Monoclinic Mg2SbN3 from first principles

Mg2SbN3 was modelled from Mg2WN3 (C2/c; itself a constructed crystal) by replacing W by Sb.

How was it computed?
The geometry is from r2SCAN (our DFT code, 500 eV cutoff) under symmetry constraints. Values from the hybrid HSE06 (our DFT code) and PBEsol (our DFT code) follow a separate relaxation.

Computing times, on virtual CPUs of a shared AMD EPYC server
Method | k-points | One run
r2SCAN (our DFT code) | 7×7×7 | 1.9 min on 1 CPU
r2SCAN (VASP) | 7×7×7 | not given
PBEsol (our DFT code) | 7×7×7 | 73 s on 1 CPU
r2SCAN (our DFT code, second run) | 7×7×7 | 53 s on 1 CPU
HSE06 (our DFT code) | 7×7×7 | 61 s on 8 CPUs
One run is the wall time to compute the 12-atom cell from scratch, at fixed geometry with those k-points, plus any analysis of its bands, orbitals and charges, which differs between methods.

Spin-orbit coupling is left out of the properties listed below, though the crystal holds Sb.

Where are the atoms?
The crystal is monoclinic (C2/c). Its primitive cell in POSCAR format:
Mg2SbN3
1.0
4.8379 -3.1426 -0.1322
4.8379 3.1426 -0.1322
-2.6665 0 5.0683
N Mg Sb
6 4 2
Direct
0.9044 0.0956 0.75
0.0956 0.9044 0.25
0.7315 0.5803 0.5771
0.2685 0.4197 0.4229
0.4197 0.2685 0.9229
0.5803 0.7315 0.0771
0.0796 0.2425 0.5784
0.9204 0.7575 0.4216
0.7575 0.9204 0.9216
0.2425 0.0796 0.0784
0.5911 0.4089 0.75
0.4089 0.5911 0.25

Mg has 5 N at 2.08 to 2.34 Å; Sb has 5 N at 1.97 to 2.17 Å.

What does the calculation predict?
Property | r2SCAN | HSE06 | PBEsol
Band gap (eV) | 1.87 | 2.71 | 1.33
Formation energy (eV/atom) | −0.518 | −0.381 | −0.439
Volume per atom (Å³) | 12.66 | 12.58 | 12.72
Bulk modulus (GPa) | n/a | n/a | 130
Harmonic-mean electron mass (m_e) | 0.232 | 0.241 | 0.204
Harmonic-mean hole mass (m_e) | 0.62 | 0.64 | 0.54

In r2SCAN the gap is direct; the valence edge is mainly N p. In VASP, r2SCAN gives a formation energy of −0.576 eV/atom.

What is known of its stability?
At 0 K, PBEsol finds no imaginary vibration at the zone centre.